Relaxed structures from a DFT study of these cases:
- a large monolayer island on the Al-ended (100) surface of RuAl (Pm-3m); unreconstructed
- the step along [010] on the Al-ended (100) surface of RuAl (Pm-3m); unreconstructed, one layer high
- the step along [011] on the Al-ended (100) surface of RuAl (Pm-3m); unreconstructed, one layer high

They can include metastable forms, forms that only their symmetry keeps from distorting, and reference structures, such as a clean host or a free molecule. Many lattices were held, and may come from another functional.

A slab (26 Al and 23 Ru atoms), relaxed in PBEsol:
49
Lattice="2.9776 0 0 0 12.277 0 0 0 30.1" pbc="T T F"
Al 1.489 6.687 6.174
Al 1.489 9.666 6.903
Ru 0 4.999 7.146
Al 1.489 0.335 7.643
Ru 0 7.915 7.758
Al 1.489 3.273 8.214
Ru 0 10.839 8.464
Al 1.489 6.122 8.933
Ru 0 1.486 9.216
Al 1.489 9.018 9.616
Ru 0 4.34 10.031
Al 1.489 11.922 10.338
Ru 0 7.23 10.718
Al 1.489 2.524 11.076
Ru 0 10.115 11.419
Al 1.489 5.43 11.814
Ru 0 0.716 12.156
Al 1.489 8.316 12.517
Ru 0 3.613 12.883
Al 1.489 11.19 13.236
Ru 0 6.511 13.614
Al 1.489 1.802 13.96
Ru 0 9.386 14.33
Al 1.489 4.693 14.682
Ru 0 0 15.05
Al 1.489 7.583 15.418
Ru 0 2.891 15.77
Al 1.489 10.475 16.14
Ru 0 5.766 16.486
Al 1.489 1.087 16.864
Ru 0 8.664 17.217
Al 1.489 3.961 17.583
Ru 0 11.561 17.944
Al 1.489 6.847 18.286
Ru 0 2.162 18.681
Al 1.489 9.753 19.024
Ru 0 5.047 19.382
Al 1.489 0.355 19.762
Ru 0 7.937 20.069
Al 1.489 3.259 20.484
Ru 0 10.791 20.884
Al 1.489 6.155 21.167
Ru 0 1.438 21.636
Al 1.489 9.004 21.886
Ru 0 4.362 22.342
Al 1.489 11.942 22.457
Ru 0 7.278 22.954
Al 1.489 2.611 23.197
Al 1.489 5.59 23.926

A slab (19 Al and 16 Ru atoms), relaxed in PBEsol:
35
Lattice="2.9776 0 0 0 12.277 0 0 0 25" pbc="T T F"
Al 1.489 4.505 6.155
Al 1.489 7.486 6.892
Ru 0 2.821 7.128
Al 1.489 10.436 7.637
Ru 0 5.732 7.74
Al 1.489 1.108 8.206
Ru 0 8.66 8.456
Al 1.489 3.941 8.917
Ru 0 11.595 9.203
Al 1.489 6.838 9.598
Ru 0 2.17 10.024
Al 1.489 9.748 10.324
Ru 0 5.058 10.697
Al 1.489 0.362 11.064
Ru 0 7.933 11.395
Al 1.489 3.266 11.807
Ru 0 10.829 12.127
Al 1.489 6.138 12.5
Ru 0 1.448 12.873
Al 1.489 9.011 13.193
Ru 0 4.344 13.605
Al 1.489 11.915 13.936
Ru 0 7.219 14.303
Al 1.489 2.529 14.676
Ru 0 10.107 14.976
Al 1.489 5.439 15.402
Ru 0 0.682 15.797
Al 1.489 8.336 16.083
Ru 0 3.617 16.544
Al 1.489 11.169 16.794
Ru 0 6.545 17.26
Al 1.489 1.841 17.363
Ru 0 9.456 17.872
Al 1.489 4.791 18.108
Al 1.489 7.772 18.845

A slab (27 Al and 22 Ru atoms), relaxed in PBEsol:
49
Lattice="2.9776 0 0 0 12.277 0 0 0 30.8" pbc="T T F"
Al 1.489 5.289 6.149
Al 1.489 8.22 6.906
Al 1.489 11.144 7.626
Ru 0 6.422 7.727
Al 1.489 1.802 8.353
Ru 0 9.381 8.469
Al 1.489 4.711 8.962
Ru 0 0.021 9.192
Al 1.489 7.57 9.624
Ru 0 2.919 9.959
Al 1.489 10.475 10.342
Ru 0 5.794 10.71
Al 1.489 1.087 11.067
Ru 0 8.676 11.419
Al 1.489 3.986 11.79
Ru 0 11.56 12.148
Al 1.489 6.875 12.51
Ru 0 2.172 12.877
Al 1.489 9.754 13.224
Ru 0 5.063 13.599
Al 1.489 0.364 13.95
Ru 0 7.948 14.32
Al 1.489 3.251 14.674
Ru 0 10.834 15.039
Al 1.489 6.138 15.4
Ru 0 1.443 15.761
Al 1.489 9.026 16.126
Ru 0 4.329 16.48
Al 1.489 11.913 16.85
Ru 0 7.214 17.201
Al 1.489 2.523 17.576
Ru 0 10.105 17.923
Al 1.489 5.402 18.29
Ru 0 0.717 18.652
Al 1.489 8.291 19.01
Ru 0 3.601 19.381
Al 1.489 11.19 19.733
Ru 0 6.483 20.09
Al 1.489 1.802 20.458
Ru 0 9.358 20.841
Al 1.489 4.707 21.176
Ru 0 12.256 21.608
Al 1.489 7.566 21.838
Ru 0 2.896 22.331
Al 1.489 10.475 22.447
Ru 0 5.855 23.073
Al 1.489 1.133 23.174
Al 1.489 4.057 23.894
Al 1.489 6.988 24.651

A slab (20 Al and 15 Ru atoms), relaxed in PBEsol:
35
Lattice="2.9776 0 0 0 12.277 0 0 0 25.7" pbc="T T F"
Al 1.489 3.063 6.146
Al 1.489 6.028 6.886
Al 1.489 8.965 7.605
Ru 0 4.234 7.705
Al 1.489 11.905 8.339
Ru 0 7.2 8.442
Al 1.489 2.535 8.957
Ru 0 10.119 9.167
Al 1.489 5.386 9.599
Ru 0 0.741 9.95
Al 1.489 8.295 10.317
Ru 0 3.62 10.7
Al 1.489 11.183 11.05
Ru 0 6.495 11.386
Al 1.489 1.815 11.782
Ru 0 9.377 12.115
Al 1.489 4.708 12.503
Ru 0 0 12.85
Al 1.489 7.569 13.197
Ru 0 2.9 13.585
Al 1.489 10.462 13.918
Ru 0 5.782 14.314
Al 1.489 1.094 14.65
Ru 0 8.657 15
Al 1.489 3.982 15.383
Ru 0 11.536 15.75
Al 1.489 6.89 16.101
Ru 0 2.158 16.533
Al 1.489 9.742 16.743
Ru 0 5.077 17.258
Al 1.489 0.372 17.361
Ru 0 8.043 17.995
Al 1.489 3.312 18.095
Al 1.489 6.249 18.814
Al 1.489 9.214 19.554

A slab (32 Al and 28 Ru atoms), relaxed in PBEsol:
60
Lattice="2.9776 0 0 0 15.1828 0 0 0 30.1" pbc="T T F"
Al 1.489 7.728 6.16
Al 1.489 10.731 6.757
Ru 0 6.09 7.209
Al 1.489 13.69 7.344
Ru 0 9.024 7.685
Al 1.489 1.459 7.949
Ru 0 11.972 8.263
Al 1.489 4.414 8.36
Al 1.489 7.294 8.949
Ru 0 14.913 8.859
Ru 0 2.685 9.459
Al 1.489 10.209 9.497
Ru 0 5.563 10.12
Al 1.489 13.14 10.088
Al 1.489 0.892 10.673
Ru 0 8.483 10.679
Ru 0 11.39 11.247
Al 1.489 3.805 11.264
Al 1.489 6.73 11.849
Ru 0 14.315 11.834
Ru 0 2.047 12.421
Al 1.489 9.648 12.429
Ru 0 4.972 13.009
Al 1.489 12.563 12.997
Al 1.489 0.292 13.587
Ru 0 7.891 13.593
Al 1.489 3.211 14.166
Ru 0 10.812 14.176
Al 1.489 6.131 14.76
Ru 0 13.719 14.76
Ru 0 1.463 15.34
Al 1.489 9.052 15.34
Ru 0 4.371 15.924
Al 1.489 11.972 15.934
Ru 0 7.292 16.507
Al 1.489 14.891 16.513
Al 1.489 2.62 17.103
Ru 0 10.211 17.091
Al 1.489 5.535 17.671
Ru 0 13.136 17.679
Ru 0 0.868 18.266
Al 1.489 8.452 18.251
Al 1.489 11.378 18.836
Ru 0 3.793 18.853
Ru 0 6.7 19.421
Al 1.489 14.291 19.427
Al 1.489 2.043 20.012
Ru 0 9.62 19.98
Al 1.489 4.973 20.603
Ru 0 12.498 20.641
Ru 0 0.27 21.241
Al 1.489 7.889 21.151
Al 1.489 10.768 21.74
Ru 0 3.211 21.837
Al 1.489 13.724 22.151
Ru 0 6.159 22.415
Al 1.489 1.493 22.756
Ru 0 9.093 22.891
Al 1.489 4.452 23.343
Al 1.489 7.455 23.94

A slab (24 Al and 20 Ru atoms), relaxed in PBEsol:
44
Lattice="2.9776 0 0 0 15.1828 0 0 0 25.4" pbc="T T F"
Al 1.489 4.201 6.159
Al 1.489 7.202 6.753
Ru 0 2.562 7.212
Al 1.489 10.164 7.33
Ru 0 5.496 7.685
Al 1.489 13.129 7.933
Ru 0 8.446 8.258
Al 1.489 0.899 8.361
Ru 0 11.396 8.837
Al 1.489 3.773 8.947
Ru 0 14.354 9.449
Al 1.489 6.687 9.487
Ru 0 2.052 10.123
Al 1.489 9.621 10.069
Ru 0 4.968 10.672
Al 1.489 12.555 10.652
Ru 0 7.868 11.233
Al 1.489 0.296 11.26
Ru 0 10.793 11.802
Al 1.489 3.227 11.856
Al 1.489 6.136 12.427
Ru 0 13.717 12.397
Ru 0 1.465 13.003
Al 1.489 9.047 12.973
Al 1.489 11.956 13.544
Ru 0 4.39 13.598
Al 1.489 14.887 14.14
Ru 0 7.314 14.167
Al 1.489 2.628 14.748
Ru 0 10.215 14.728
Al 1.489 5.562 15.331
Ru 0 13.131 15.277
Al 1.489 8.496 15.913
Ru 0 0.829 15.951
Al 1.489 11.41 16.453
Ru 0 3.786 16.563
Al 1.489 14.284 17.039
Ru 0 6.736 17.142
Al 1.489 2.054 17.467
Ru 0 9.687 17.715
Al 1.489 5.019 18.07
Ru 0 12.621 18.188
Al 1.489 7.981 18.647
Al 1.489 10.982 19.241

A slab (33 Al and 27 Ru atoms), relaxed in PBEsol:
60
Lattice="2.9776 0 0 0 15.1828 0 0 0 30.7" pbc="T T F"
Al 1.489 6.255 6.176
Al 1.489 9.237 6.776
Al 1.489 12.192 7.353
Ru 0 7.485 7.685
Al 1.489 15.148 7.938
Ru 0 10.477 8.278
Al 1.489 2.925 8.526
Ru 0 13.428 8.855
Al 1.489 5.847 9.008
Ru 0 1.185 9.45
Al 1.489 8.727 9.523
Ru 0 4.106 10.089
Al 1.489 11.664 10.1
Ru 0 7.012 10.699
Al 1.489 14.595 10.677
Al 1.489 2.326 11.275
Ru 0 9.921 11.259
Ru 0 12.849 11.841
Al 1.489 5.26 11.864
Ru 0 0.578 12.432
Al 1.489 8.182 12.442
Ru 0 3.499 13.028
Al 1.489 11.098 13.005
Ru 0 6.426 13.61
Al 1.489 14.012 13.595
Al 1.489 1.748 14.181
Ru 0 9.35 14.186
Al 1.489 4.669 14.765
Ru 0 12.263 14.766
Ru 0 0 15.35
Al 1.489 7.591 15.35
Ru 0 2.92 15.934
Al 1.489 10.513 15.935
Ru 0 5.833 16.514
Al 1.489 13.435 16.519
Al 1.489 1.17 17.105
Ru 0 8.757 17.09
Al 1.489 4.085 17.695
Ru 0 11.684 17.672
Al 1.489 7.001 18.258
Ru 0 14.605 18.268
Al 1.489 9.923 18.836
Ru 0 2.334 18.859
Ru 0 5.262 19.441
Al 1.489 12.856 19.425
Al 1.489 0.588 20.023
Ru 0 8.171 20.001
Al 1.489 3.519 20.6
Ru 0 11.077 20.611
Al 1.489 6.456 21.177
Ru 0 13.998 21.25
Al 1.489 9.336 21.692
Ru 0 1.755 21.845
Al 1.489 12.258 22.174
Ru 0 4.706 22.422
Al 1.489 0.035 22.762
Ru 0 7.698 23.015
Al 1.489 2.991 23.347
Al 1.489 5.945 23.924
Al 1.489 8.928 24.524

A slab (25 Al and 19 Ru atoms), relaxed in PBEsol:
44
Lattice="2.9776 0 0 0 15.1828 0 0 0 26" pbc="T T F"
Al 1.489 2.746 6.17
Al 1.489 5.735 6.757
Al 1.489 8.692 7.333
Ru 0 3.985 7.671
Al 1.489 11.646 7.924
Ru 0 6.974 8.258
Al 1.489 14.609 8.517
Ru 0 9.922 8.841
Al 1.489 2.352 9.002
Ru 0 12.867 9.439
Al 1.489 5.233 9.508
Ru 0 0.61 10.082
Al 1.489 8.155 10.076
Ru 0 3.52 10.692
Al 1.489 11.085 10.658
Ru 0 6.421 11.247
Al 1.489 14.007 11.263
Ru 0 9.333 11.815
Al 1.489 1.767 11.859
Al 1.489 4.687 12.439
Ru 0 12.248 12.398
Ru 0 0 13
Al 1.489 7.591 13
Ru 0 2.935 13.602
Al 1.489 10.496 13.561
Al 1.489 13.416 14.141
Ru 0 5.849 14.185
Al 1.489 1.176 14.737
Ru 0 8.762 14.753
Al 1.489 4.098 15.342
Ru 0 11.662 15.308
Al 1.489 7.028 15.924
Ru 0 14.573 15.918
Al 1.489 9.95 16.492
Ru 0 2.315 16.561
Al 1.489 12.83 16.998
Ru 0 5.261 17.159
Al 1.489 0.574 17.483
Ru 0 8.209 17.742
Al 1.489 3.536 18.076
Ru 0 11.198 18.329
Al 1.489 6.491 18.667
Al 1.489 9.448 19.243
Al 1.489 12.437 19.83

A slab (12 Al and 12 Ru atoms), relaxed in PBEsol:
24
Lattice="4.211 0 0 0 5.1574 0 0 0 25.4" pbc="T T F"
Ru 3.158 0.933 6.144
Al 3.158 3.526 6.101
Ru 1.053 2.472 7.154
Al 1.053 5.066 7.224
Al 3.158 1.72 8.495
Ru 3.158 4.292 8.473
Al 1.053 3.402 9.625
Ru 1.053 0.831 9.66
Al 3.158 0.003 10.895
Ru 3.158 2.583 10.877
Al 1.053 1.714 12.09
Ru 1.053 4.293 12.077
Ru 3.158 0.864 13.323
Al 3.158 3.443 13.31
Ru 1.053 2.574 14.523
Al 1.053 5.154 14.505
Ru 3.158 4.327 15.74
Al 3.158 1.756 15.775
Ru 1.053 0.866 16.927
Al 1.053 3.438 16.905
Al 3.158 0.091 18.176
Ru 3.158 2.685 18.246
Al 1.053 1.631 19.299
Ru 1.053 4.225 19.256

A slab (9 Al and 9 Ru atoms), relaxed in PBEsol:
18
Lattice="4.211 0 0 0 5.1574 0 0 0 21.7" pbc="T T F"
Al 0 0.962 6.064
Ru 0 3.526 6.116
Ru 2.105 5.056 7.118
Al 2.105 2.499 7.212
Ru 0 1.709 8.44
Al 0 4.296 8.471
Al 2.105 0.822 9.593
Ru 2.105 3.408 9.661
Ru 0 0 10.85
Al 0 2.579 10.85
Ru 2.105 1.749 12.039
Al 2.105 4.335 12.107
Al 0 0.862 13.229
Ru 0 3.448 13.26
Al 2.105 2.658 14.488
Ru 2.105 0.101 14.582
Ru 0 1.631 15.584
Al 0 4.195 15.636

A slab (13 Al and 11 Ru atoms), relaxed in PBEsol:
24
Lattice="4.211 0 0 0 5.1574 0 0 0 26.6" pbc="T T F"
Al 0 2.32 6.18
Al 2.105 4.317 7.242
Ru 2.105 1.752 7.25
Al 0 0.807 8.462
Ru 0 3.419 8.45
Ru 2.105 5.146 9.634
Al 2.105 2.576 9.679
Ru 0 1.714 10.884
Al 0 4.299 10.872
Al 2.105 0.842 12.072
Ru 2.105 3.424 12.092
Ru 0 0 13.3
Al 0 2.579 13.3
Ru 2.105 1.734 14.508
Al 2.105 4.316 14.528
Al 0 0.858 15.728
Ru 0 3.443 15.716
Al 2.105 2.582 16.921
Ru 2.105 0.011 16.966
Ru 0 1.738 18.15
Al 0 4.351 18.138
Ru 2.105 3.405 19.35
Al 2.105 0.84 19.358
Al 0 2.837 20.42

A slab (10 Al and 8 Ru atoms), relaxed in PBEsol:
18
Lattice="4.211 0 0 0 5.1574 0 0 0 22.9" pbc="T T F"
Al 1.053 4.852 6.139
Al 3.158 1.749 7.208
Ru 3.158 4.333 7.222
Ru 1.053 0.833 8.409
Al 1.053 3.376 8.434
Al 3.158 0.005 9.649
Ru 3.158 2.57 9.606
Ru 1.053 4.309 10.844
Al 1.053 1.734 10.851
Al 3.158 3.423 12.049
Ru 3.158 0.848 12.056
Ru 1.053 2.587 13.294
Al 1.053 5.153 13.251
Al 3.158 1.782 14.466
Ru 3.158 4.325 14.491
Ru 1.053 0.824 15.678
Al 1.053 3.408 15.692
Al 3.158 0.306 16.761

A slab (14 Al and 10 Ru atoms), relaxed in PBEsol:
24
Lattice="4.211 0 0 0 5.1574 0 0 0 27.8" pbc="T T F"
Al 1.053 1.673 6.223
Al 3.158 3.337 7.362
Ru 1.053 2.582 8.386
Al 1.053 0.001 8.502
Ru 3.158 4.254 9.625
Al 3.158 1.657 9.654
Ru 1.053 0.852 10.836
Al 1.053 3.432 10.903
Ru 3.158 2.571 12.078
Al 3.158 5.153 12.069
Al 1.053 1.72 13.285
Ru 1.053 4.301 13.307
Ru 3.158 0.856 14.493
Al 3.158 3.437 14.515
Al 1.053 0.004 15.731
Ru 1.053 2.587 15.722
Al 3.158 1.725 16.897
Ru 3.158 4.305 16.964
Al 1.053 3.5 18.146
Ru 1.053 0.903 18.175
Al 3.158 5.157 19.298
Ru 3.158 2.575 19.414
Al 1.053 1.821 20.438
Al 3.158 3.485 21.577

A slab (11 Al and 7 Ru atoms), relaxed in PBEsol:
18
Lattice="4.211 0 0 0 5.1574 0 0 0 24.2" pbc="T T F"
Al 2.105 4.283 6.255
Al 0 0.746 7.374
Ru 2.105 0 8.428
Al 2.105 2.574 8.512
Ru 0 1.669 9.631
Al 0 4.23 9.686
Ru 2.105 3.423 10.845
Al 2.105 0.856 10.943
Ru 0 0 12.1
Al 0 2.579 12.1
Al 2.105 4.301 13.257
Ru 2.105 1.734 13.355
Al 0 0.928 14.514
Ru 0 3.488 14.569
Al 2.105 2.583 15.688
Ru 2.105 0 15.772
Al 0 4.411 16.826
Al 2.105 0.875 17.945

A slab (19 Al and 18 Ru atoms), relaxed in PBEsol:
37
Lattice="4.211 0 0 2.1055 6.9831 0 0 0 28.2" pbc="T T F"
Al 1.053 0.199 6.176
Ru 3.158 4.723 6.584
Al 3.158 2.189 6.991
Ru 5.264 6.614 7.295
Al 5.264 4.13 7.859
Ru 1.053 1.608 8.231
Al 3.158 6.02 8.74
Ru 3.158 3.478 9.182
Al 3.158 0.939 9.576
Ru 5.264 5.404 10.095
Al 1.053 2.855 10.514
Ru 1.053 0.314 10.944
Al 3.158 4.75 11.41
Ru 3.158 2.214 11.848
Al 5.264 6.68 12.317
Ru 5.264 4.132 12.757
Al 1.053 1.585 13.195
Ru 3.158 6.028 13.644
Al 3.158 3.492 14.1
Ru 3.158 0.955 14.556
Al 5.264 5.398 15.005
Ru 1.053 2.851 15.443
Al 1.053 0.303 15.883
Ru 3.158 4.769 16.352
Al 3.158 2.233 16.79
Ru 5.264 6.669 17.256
Al 5.264 4.128 17.686
Ru 1.053 1.579 18.105
Al 3.158 6.044 18.624
Ru 3.158 3.505 19.018
Al 3.158 0.964 19.46
Ru 5.264 5.375 19.969
Al 1.053 2.853 20.341
Ru 1.053 0.369 20.905
Al 3.158 4.794 21.209
Ru 3.158 2.26 21.616
Al 5.264 6.784 22.024

A slab (14 Al and 13 Ru atoms), relaxed in PBEsol:
27
Lattice="4.211 0 0 2.1055 6.9831 0 0 0 23.7" pbc="T T F"
Al 4.211 4.955 6.177
Ru 4.211 2.497 6.574
Al 2.105 6.942 6.987
Ru 2.105 4.386 7.297
Al 2.105 1.897 7.848
Ru 4.211 6.353 8.242
Al 4.211 3.789 8.739
Ru 4.211 1.248 9.169
Al 2.105 5.699 9.582
Ru 2.105 3.179 10.086
Al 2.105 0.633 10.511
Ru 4.211 5.07 10.953
Al 4.211 2.517 11.393
Ru 0 0 11.85
Al 2.105 4.466 12.307
Ru 2.105 1.913 12.747
Al 4.211 6.351 13.189
Ru 4.211 3.804 13.614
Al 4.211 1.284 14.118
Ru 2.105 5.735 14.531
Al 2.105 3.194 14.961
Ru 2.105 0.63 15.458
Al 4.211 5.086 15.852
Ru 4.211 2.597 16.403
Al 4.211 0.041 16.713
Ru 2.105 4.486 17.126
Al 2.105 2.028 17.523
